Relaxed structures from a DFT study of HiPr-amd adsorbed on Co/Si-terminated CoSi(100)

They can include metastable forms and reference structures, such as a clean host or a free molecule. Learned potentials proposed many of the starting structures, and made any amorphous part.

A slab (C8Co64H18N2Si64), relaxed in rev-vdW-DF2 with the first 64 atoms held:
156
Lattice="12.4992 0 0 0 12.4992 0 0 0 25" pbc="T T F"
Co 0 2.219 6
Co 6.25 2.219 6
Co 3.125 5.344 6
Co 9.374 5.344 6
Co 0 8.469 6
Co 6.25 8.469 6
Co 3.125 11.594 6
Co 9.374 11.594 6
Si 0.983 0 6.055
Si 7.232 0 6.055
Si 4.107 3.125 6.055
Si 10.357 3.125 6.055
Si 0.983 6.25 6.055
Si 7.232 6.25 6.055
Si 4.107 9.374 6.055
Si 10.357 9.374 6.055
Si 4.687 0.58 6.874
Si 10.937 0.58 6.874
Co 2.468 1.562 6.929
Co 8.718 1.562 6.929
Si 1.562 3.704 6.874
Si 7.812 3.704 6.874
Co 5.593 4.687 6.929
Co 11.842 4.687 6.929
Si 4.687 6.829 6.874
Si 10.937 6.829 6.874
Co 2.468 7.812 6.929
Co 8.718 7.812 6.929
Si 1.562 9.954 6.874
Si 7.812 9.954 6.874
Co 5.593 10.937 6.929
Co 11.842 10.937 6.929
Co 4.687 2.468 8.21
Co 10.937 2.468 8.21
Co 1.562 5.593 8.21
Co 7.812 5.593 8.21
Co 4.687 8.718 8.21
Co 10.937 8.718 8.21
Co 1.562 11.842 8.21
Co 7.812 11.842 8.21
Si 0.58 1.562 8.264
Si 6.829 1.562 8.264
Si 3.704 4.687 8.264
Si 9.954 4.687 8.264
Si 0.58 7.812 8.264
Si 6.829 7.812 8.264
Si 3.704 10.937 8.264
Si 9.954 10.937 8.264
Co 5.344 0 9.139
Co 11.594 0 9.139
Si 3.125 0.983 9.084
Si 9.374 0.983 9.084
Co 2.219 3.125 9.139
Co 8.469 3.125 9.139
Si 0 4.107 9.084
Si 6.25 4.107 9.084
Co 5.344 6.25 9.139
Co 11.594 6.25 9.139
Si 3.125 7.232 9.084
Si 9.374 7.232 9.084
Co 2.219 9.374 9.139
Co 8.469 9.374 9.139
Si 0 10.357 9.084
Si 6.25 10.357 9.084
Co 0.021 2.226 10.425
Co 6.27 2.212 10.421
Co 3.134 5.334 10.421
Co 9.385 5.341 10.428
Co 0.011 8.467 10.427
Co 6.255 8.463 10.422
Co 3.139 11.603 10.428
Co 9.389 11.594 10.424
Si 0.987 0.008 10.501
Si 4.114 3.123 10.48
Si 10.362 3.126 10.496
Si 0.981 6.246 10.488
Si 7.231 6.248 10.491
Si 4.104 9.369 10.494
Si 10.357 9.38 10.491
Si 7.238 12.498 10.493
Si 4.711 0.562 11.295
Si 10.947 0.574 11.298
Co 8.744 1.539 11.312
Si 1.572 3.683 11.338
Si 7.82 3.695 11.303
Co 5.615 4.659 11.298
Co 11.847 4.67 11.333
Si 4.686 6.816 11.299
Si 10.938 6.834 11.298
Co 2.479 7.784 11.312
Co 8.721 7.794 11.299
Si 1.568 9.945 11.305
Si 7.813 9.947 11.299
Co 5.609 10.9 11.306
Co 11.86 10.915 11.311
Co 2.476 1.572 11.358
Co 4.746 2.473 12.585
Co 11.01 2.489 12.604
Co 1.575 5.567 12.591
Co 7.849 5.618 12.614
Co 4.722 8.722 12.614
Co 10.978 8.763 12.608
Co 1.617 11.858 12.615
Co 7.864 11.864 12.61
Si 6.87 1.544 12.843
Si 0.628 1.567 12.847
Si 3.72 4.646 12.772
Si 9.972 4.679 12.83
Si 0.605 7.791 12.838
Si 3.742 10.901 12.849
Si 6.845 7.788 12.856
Si 9.99 10.932 12.859
Co 8.467 3.076 13.412
Co 5.309 6.182 13.406
Co 11.552 6.242 13.408
Si 9.441 7.221 13.44
Co 2.207 9.316 13.412
Co 8.455 9.332 13.402
Co 5.361 12.431 13.395
Co 11.6 12.459 13.399
Si 3.261 0.881 13.455
Si 9.487 0.954 13.47
Si 6.34 4.068 13.465
Si 3.192 7.164 13.473
Si 0.097 10.326 13.473
Si 6.348 10.308 13.469
Co 2.316 2.972 13.637
Si 0.023 4.119 13.573
N 0.203 3.793 15.292
H 2.36 4.708 15.316
C 1.355 2.967 15.415
H 11.325 6.163 15.369
N 2.583 3.713 15.459
H 4.451 1.664 15.783
H 4.54 4.202 15.811
H 0.312 1.169 15.853
H 10.003 3.997 15.888
H 0.463 6.388 16.103
H 2.049 1.046 16.2
C 1.185 1.717 16.241
C 11.975 5.932 16.259
C 3.765 3.648 16.376
C 12.058 4.416 16.456
C 4.319 2.269 16.692
C 10.681 3.808 16.736
H 10.753 2.719 16.867
H 5.313 2.398 17.145
H 11.476 6.431 17.105
H 0.979 1.971 17.298
H 0.215 4.227 17.328
H 3.694 1.719 17.409
H 3.094 5.458 17.403
H 10.233 4.246 17.641
C 3.431 4.438 17.643
H 2.642 3.935 18.224
H 4.324 4.519 18.278

A slab (C8Co64H18N2Si64), relaxed in rev-vdW-DF2 with the first 64 atoms held:
156
Lattice="12.4992 0 0 0 12.4992 0 0 0 25" pbc="T T F"
Co 0 2.219 6
Co 6.25 2.219 6
Co 3.125 5.344 6
Co 9.374 5.344 6
Co 0 8.469 6
Co 6.25 8.469 6
Co 3.125 11.594 6
Co 9.374 11.594 6
Si 0.983 0 6.055
Si 7.232 0 6.055
Si 4.107 3.125 6.055
Si 10.357 3.125 6.055
Si 0.983 6.25 6.055
Si 7.232 6.25 6.055
Si 4.107 9.374 6.055
Si 10.357 9.374 6.055
Si 4.687 0.58 6.874
Si 10.937 0.58 6.874
Co 2.468 1.562 6.929
Co 8.718 1.562 6.929
Si 1.562 3.704 6.874
Si 7.812 3.704 6.874
Co 5.593 4.687 6.929
Co 11.842 4.687 6.929
Si 4.687 6.829 6.874
Si 10.937 6.829 6.874
Co 2.468 7.812 6.929
Co 8.718 7.812 6.929
Si 1.562 9.954 6.874
Si 7.812 9.954 6.874
Co 5.593 10.937 6.929
Co 11.842 10.937 6.929
Co 4.687 2.468 8.21
Co 10.937 2.468 8.21
Co 1.562 5.593 8.21
Co 7.812 5.593 8.21
Co 4.687 8.718 8.21
Co 10.937 8.718 8.21
Co 1.562 11.842 8.21
Co 7.812 11.842 8.21
Si 0.58 1.562 8.264
Si 6.829 1.562 8.264
Si 3.704 4.687 8.264
Si 9.954 4.687 8.264
Si 0.58 7.812 8.264
Si 6.829 7.812 8.264
Si 3.704 10.937 8.264
Si 9.954 10.937 8.264
Co 5.344 0 9.139
Co 11.594 0 9.139
Si 3.125 0.983 9.084
Si 9.374 0.983 9.084
Co 2.219 3.125 9.139
Co 8.469 3.125 9.139
Si 0 4.107 9.084
Si 6.25 4.107 9.084
Co 5.344 6.25 9.139
Co 11.594 6.25 9.139
Si 3.125 7.232 9.084
Si 9.374 7.232 9.084
Co 2.219 9.374 9.139
Co 8.469 9.374 9.139
Si 0 10.357 9.084
Si 6.25 10.357 9.084
Co 0.026 2.238 10.431
Co 6.268 2.218 10.419
Co 3.137 5.336 10.416
Co 9.39 5.347 10.429
Co 0.01 8.46 10.425
Co 6.254 8.464 10.424
Co 3.139 11.593 10.424
Co 9.386 11.592 10.423
Si 0.987 -0.001 10.487
Si 7.235 0 10.489
Si 4.116 3.124 10.486
Si 10.366 3.142 10.499
Si 0.976 6.243 10.506
Si 7.23 6.251 10.49
Si 4.104 9.367 10.496
Si 10.357 9.375 10.481
Si 4.712 0.564 11.293
Si 10.94 0.574 11.297
Co 2.495 1.534 11.32
Co 8.733 1.54 11.304
Si 1.598 3.695 11.3
Si 7.819 3.697 11.298
Co 5.61 4.661 11.308
Si 4.684 6.814 11.305
Si 10.938 6.824 11.342
Co 2.478 7.775 11.313
Co 8.719 7.801 11.299
Si 1.57 9.939 11.296
Si 7.81 9.951 11.297
Co 5.608 10.905 11.308
Co 11.857 10.915 11.301
Co 11.848 4.7 11.416
Co 4.758 2.48 12.597
Co 10.992 2.479 12.587
Co 1.595 5.579 12.616
Co 7.852 5.624 12.607
Co 4.722 8.725 12.616
Co 10.964 8.742 12.59
Co 1.618 11.861 12.605
Co 7.862 11.87 12.606
Si 0.609 1.54 12.81
Si 3.734 4.663 12.84
Si 9.974 4.7 12.817
Si 0.582 7.77 12.838
Si 9.982 10.926 12.835
Si 6.877 1.551 12.855
Si 6.85 7.801 12.851
Si 3.741 10.9 12.852
Si 3.263 0.898 13.443
Co 2.281 3.011 13.417
Co 8.472 3.086 13.399
Co 5.33 6.193 13.41
Co 2.199 9.313 13.398
Co 8.444 9.355 13.414
Si 0.103 10.317 13.432
Co 5.357 12.441 13.396
Co 11.592 12.445 13.404
Si 9.477 0.958 13.466
Si 0.167 3.979 13.541
Si 6.354 4.074 13.47
Si 3.2 7.176 13.48
Si 9.389 7.257 13.466
Si 6.341 10.321 13.474
Co 11.47 6.272 13.676
N 12.314 4.128 15.247
H 2.171 2.687 15.285
C 11.365 5.173 15.375
H 9.632 3.941 15.537
H 11.435 9.209 15.511
N 11.933 6.469 15.63
H 0.461 6.425 15.664
H 0.022 1.403 15.831
H 2.412 4.357 15.979
C 10.069 4.807 16.064
H 9.319 5.608 16.059
C 1.959 3.373 16.16
C 0.448 3.461 16.393
C 11.861 8.81 16.441
H 0.461 8.866 16.372
H 10.296 7.355 16.574
C 12.344 2.082 16.681
C 11.391 7.385 16.674
H 11.257 2.148 16.831
H 2.476 2.884 17
H 10.253 4.492 17.107
H 0.287 4.112 17.275
H 11.536 9.452 17.272
H 0.299 1.636 17.58
C 11.811 6.889 18.059
H 0.408 6.929 18.163
H 11.482 5.86 18.254
H 11.377 7.537 18.835

A slab (C8Co64H18N2Si64), relaxed in rev-vdW-DF2 with the first 64 atoms held:
156
Lattice="12.4992 0 0 0 12.4992 0 0 0 25" pbc="T T F"
Co 0 2.219 6
Co 6.25 2.219 6
Co 3.125 5.344 6
Co 9.374 5.344 6
Co 0 8.469 6
Co 6.25 8.469 6
Co 3.125 11.594 6
Co 9.374 11.594 6
Si 0.983 0 6.055
Si 7.232 0 6.055
Si 4.107 3.125 6.055
Si 10.357 3.125 6.055
Si 0.983 6.25 6.055
Si 7.232 6.25 6.055
Si 4.107 9.374 6.055
Si 10.357 9.374 6.055
Si 4.687 0.58 6.874
Si 10.937 0.58 6.874
Co 2.468 1.562 6.929
Co 8.718 1.562 6.929
Si 1.562 3.704 6.874
Si 7.812 3.704 6.874
Co 5.593 4.687 6.929
Co 11.842 4.687 6.929
Si 4.687 6.829 6.874
Si 10.937 6.829 6.874
Co 2.468 7.812 6.929
Co 8.718 7.812 6.929
Si 1.562 9.954 6.874
Si 7.812 9.954 6.874
Co 5.593 10.937 6.929
Co 11.842 10.937 6.929
Co 4.687 2.468 8.21
Co 10.937 2.468 8.21
Co 1.562 5.593 8.21
Co 7.812 5.593 8.21
Co 4.687 8.718 8.21
Co 10.937 8.718 8.21
Co 1.562 11.842 8.21
Co 7.812 11.842 8.21
Si 0.58 1.562 8.264
Si 6.829 1.562 8.264
Si 3.704 4.687 8.264
Si 9.954 4.687 8.264
Si 0.58 7.812 8.264
Si 6.829 7.812 8.264
Si 3.704 10.937 8.264
Si 9.954 10.937 8.264
Co 5.344 0 9.139
Co 11.594 0 9.139
Si 3.125 0.983 9.084
Si 9.374 0.983 9.084
Co 2.219 3.125 9.139
Co 8.469 3.125 9.139
Si 0 4.107 9.084
Si 6.25 4.107 9.084
Co 5.344 6.25 9.139
Co 11.594 6.25 9.139
Si 3.125 7.232 9.084
Si 9.374 7.232 9.084
Co 2.219 9.374 9.139
Co 8.469 9.374 9.139
Si 0 10.357 9.084
Si 6.25 10.357 9.084
Co 0.014 2.22 10.427
Co 6.261 2.214 10.425
Co 9.387 5.339 10.428
Co 3.141 5.356 10.429
Co 0.015 8.464 10.429
Co 6.264 8.462 10.422
Co 3.13 11.58 10.427
Co 9.387 11.592 10.426
Si 7.233 -0.001 10.492
Si 4.109 3.124 10.491
Si 10.358 3.124 10.492
Si 7.233 6.246 10.491
Si 0.992 6.254 10.493
Si 4.11 9.368 10.484
Si 10.36 9.376 10.489
Si 0.982 12.497 10.486
Si 4.689 0.567 11.293
Si 10.94 0.573 11.305
Co 2.482 1.537 11.304
Co 8.733 1.536 11.316
Si 1.577 3.7 11.299
Si 7.816 3.691 11.305
Co 5.61 4.657 11.311
Co 11.861 4.667 11.317
Si 4.703 6.82 11.305
Si 10.944 6.823 11.301
Co 8.736 7.79 11.301
Si 1.571 9.938 11.34
Si 7.82 9.946 11.298
Co 5.612 10.904 11.301
Co 11.856 10.915 11.309
Co 2.481 7.822 11.358
Co 4.733 2.481 12.609
Co 10.982 2.491 12.612
Co 1.61 5.612 12.615
Co 7.857 5.614 12.61
Co 4.736 8.738 12.604
Co 10.992 8.746 12.614
Co 1.592 11.853 12.607
Co 7.857 11.862 12.611
Si 0.612 1.542 12.84
Si 6.852 1.534 12.849
Si 9.976 4.665 12.828
Si 0.607 7.79 12.789
Si 6.861 7.798 12.842
Si 3.697 10.88 12.769
Si 3.743 4.666 12.852
Si 9.984 10.929 12.851
Co 2.22 3.069 13.403
Co 8.457 3.072 13.414
Co 5.349 6.197 13.407
Co 11.584 6.194 13.418
Si 9.457 7.203 13.443
Co 8.466 9.326 13.403
Co 5.316 12.43 13.39
Co 11.584 12.461 13.42
Si 3.213 0.934 13.453
Si 9.47 0.949 13.485
Si 0.11 4.051 13.451
Si 6.345 4.067 13.478
Si 3.243 7.172 13.488
Si 0.063 10.346 13.472
Si 6.35 10.312 13.458
Co 2.198 9.25 13.655
H 3.862 10.787 15.108
H 0.611 7.835 15.202
H 11.365 6.152 15.468
N 2.365 9.498 15.659
H 10.529 8.54 16.041
H 4.954 8.888 16.15
C 3.442 10.437 16.065
H 2.099 12.134 16.141
N 0.718 7.974 16.214
H 0.1 5.384 16.523
C 11.745 6.074 16.518
C 1.643 8.893 16.577
C 4.631 9.754 16.749
C 2.937 11.724 16.726
H 3.747 12.47 16.718
H 5.473 10.462 16.797
C 12.127 7.454 17.041
H 10.918 5.641 17.1
C 10.93 8.413 17.059
H 11.22 9.406 17.432
H 10.127 8.021 17.701
H 4.428 9.405 17.771
H 2.602 11.607 17.765
H 0.008 7.33 18.066
C 1.77 9.095 18.068
H 2.582 9.764 18.337
H 0.836 9.508 18.477
H 1.948 8.126 18.558

A slab (C8Co64H18N2Si64), relaxed in rev-vdW-DF2 with the first 64 atoms held:
156
Lattice="12.4992 0 0 0 12.4992 0 0 0 25" pbc="T T F"
Co 0 2.219 6
Co 6.25 2.219 6
Co 3.125 5.344 6
Co 9.374 5.344 6
Co 0 8.469 6
Co 6.25 8.469 6
Co 3.125 11.594 6
Co 9.374 11.594 6
Si 0.983 0 6.055
Si 7.232 0 6.055
Si 4.107 3.125 6.055
Si 10.357 3.125 6.055
Si 0.983 6.25 6.055
Si 7.232 6.25 6.055
Si 4.107 9.374 6.055
Si 10.357 9.374 6.055
Si 4.687 0.58 6.874
Si 10.937 0.58 6.874
Co 2.468 1.562 6.929
Co 8.718 1.562 6.929
Si 1.562 3.704 6.874
Si 7.812 3.704 6.874
Co 5.593 4.687 6.929
Co 11.842 4.687 6.929
Si 4.687 6.829 6.874
Si 10.937 6.829 6.874
Co 2.468 7.812 6.929
Co 8.718 7.812 6.929
Si 1.562 9.954 6.874
Si 7.812 9.954 6.874
Co 5.593 10.937 6.929
Co 11.842 10.937 6.929
Co 4.687 2.468 8.21
Co 10.937 2.468 8.21
Co 1.562 5.593 8.21
Co 7.812 5.593 8.21
Co 4.687 8.718 8.21
Co 10.937 8.718 8.21
Co 1.562 11.842 8.21
Co 7.812 11.842 8.21
Si 0.58 1.562 8.264
Si 6.829 1.562 8.264
Si 3.704 4.687 8.264
Si 9.954 4.687 8.264
Si 0.58 7.812 8.264
Si 6.829 7.812 8.264
Si 3.704 10.937 8.264
Si 9.954 10.937 8.264
Co 5.344 0 9.139
Co 11.594 0 9.139
Si 3.125 0.983 9.084
Si 9.374 0.983 9.084
Co 2.219 3.125 9.139
Co 8.469 3.125 9.139
Si 0 4.107 9.084
Si 6.25 4.107 9.084
Co 5.344 6.25 9.139
Co 11.594 6.25 9.139
Si 3.125 7.232 9.084
Si 9.374 7.232 9.084
Co 2.219 9.374 9.139
Co 8.469 9.374 9.139
Si 0 10.357 9.084
Si 6.25 10.357 9.084
Co 0.014 2.215 10.429
Co 6.264 2.213 10.423
Co 3.131 5.33 10.427
Co 9.387 5.342 10.427
Co 0.013 8.47 10.427
Co 6.261 8.463 10.425
Co 3.142 11.606 10.428
Co 9.387 11.588 10.429
Si 0.991 0.005 10.492
Si 4.11 3.118 10.484
Si 10.359 3.125 10.491
Si 0.981 6.247 10.486
Si 7.233 6.248 10.492
Si 4.109 9.373 10.491
Si 10.358 9.373 10.492
Si 7.234 12.496 10.492
Si 4.705 0.571 11.304
Si 10.943 0.574 11.302
Co 8.736 1.54 11.303
Si 1.572 3.687 11.34
Si 7.819 3.696 11.3
Co 5.612 4.655 11.301
Co 11.857 4.664 11.31
Si 4.689 6.816 11.294
Si 10.941 6.821 11.305
Co 2.481 7.786 11.303
Co 8.733 7.785 11.316
Si 1.578 9.949 11.297
Si 7.816 9.94 11.305
Co 5.61 10.906 11.311
Co 11.86 10.918 11.317
Co 2.481 1.572 11.357
Co 4.737 2.489 12.607
Co 10.992 2.496 12.618
Co 1.592 5.6 12.605
Co 7.856 5.613 12.611
Co 4.733 8.731 12.609
Co 10.982 8.739 12.612
Co 1.611 11.862 12.612
Co 7.857 11.863 12.611
Si 0.604 1.543 12.79
Si 6.862 1.549 12.843
Si 3.699 4.627 12.772
Si 9.982 4.68 12.85
Si 0.613 7.79 12.84
Si 6.851 7.784 12.848
Si 9.976 10.915 12.828
Si 3.743 10.915 12.852
Co 8.463 3.078 13.406
Co 5.314 6.182 13.392
Co 11.586 6.209 13.419
Co 2.218 9.319 13.4
Co 8.457 9.321 13.413
Si 0.108 10.298 13.445
Co 5.352 12.446 13.406
Co 11.585 12.44 13.421
Si 3.248 0.917 13.48
Si 9.457 0.956 13.451
Si 0.066 4.092 13.475
Si 6.346 4.065 13.461
Si 3.211 7.186 13.452
Si 9.47 7.197 13.484
Si 6.346 10.316 13.478
Co 2.2 2.994 13.655
H 3.583 4.773 15.115
H 0.894 1.308 15.186
H 11.654 12.099 15.46
N 2.363 3.221 15.66
C 3.23 4.354 16.07
H 1.607 5.788 16.095
H 1.56 11.296 16.078
N 0.952 1.472 16.199
H 4.99 3.098 16.212
H 10.861 0.827 16.503
C 11.563 12.483 16.508
C 1.779 2.475 16.574
C 2.473 5.517 16.719
C 4.525 3.927 16.77
H 5.231 4.773 16.76
H 3.137 6.395 16.77
C 0.434 0.391 17.038
C 1.41 11.71 17.087
H 11.138 11.652 17.09
H 2.392 12.023 17.472
H 2.11 5.313 17.736
H 1.022 10.909 17.735
H 4.401 3.609 17.814
H 0.294 0.787 18.055
C 1.916 2.651 18.067
H 2.537 3.499 18.337
H 2.355 1.748 18.517
H 0.922 2.797 18.515
